Relaxed crystal structures

MgMo2CN2 (R-3m), relaxed in r2SCAN:
{"group": "R-3m", "cell": {"a": 2.919, "c": 23.971}, "sites": [["Mg", "3a", 0, 0, 0], ["C", "3b", 0, 0, 0.5], ["Mo", "6c", 0, 0, 0.2233], ["N", "6c", 0, 0, 0.3892]]}

MgTcCN (R3m), relaxed in r2SCAN:
{"group": "R3m", "cell": {"a": 2.887, "c": 16.404}, "sites": [["Mg", "3a", 0, 0, 0], ["Tc", "3a", 0, 0, 0.1719], ["C", "3a", 0, 0, 0.4259], ["N", "3a", 0, 0, 0.5823]]}

MgBeWMoN4 (R3m), relaxed in r2SCAN:
{"group": "R3m", "cell": {"a": 2.884, "c": 31.022}, "sites": [["Mg", "3a", 0, 0, 0], ["Be", "3a", 0, 0, 0.1608], ["W", "3a", 0, 0, 0.4218], ["Mo", "3a", 0, 0, 0.5842], ["N", "3a", 0, 0, 0.7139], ["N", "3a", 0, 0, 0.7992], ["N", "3a", 0, 0, 0.2112], ["N", "3a", 0, 0, 0.2934]]}

MgWN2 (R3m), relaxed in r2SCAN:
{"group": "R3m", "cell": {"a": 2.908, "c": 47.771}, "sites": [["Mg", "3a", 0, 0, 0], ["Mg", "3a", 0, 0, 0.1105], ["Mg", "3a", 0, 0, 0.2211], ["W", "3a", 0, 0, 0.7217], ["W", "3a", 0, 0, 0.499], ["W", "3a", 0, 0, 0.9429], ["N", "3a", 0, 0, 0.3611], ["N", "3a", 0, 0, 0.4155], ["N", "3a", 0, 0, 0.8051], ["N", "3a", 0, 0, 0.8594], ["N", "3a", 0, 0, 0.5824], ["N", "3a", 0, 0, 0.637]]}
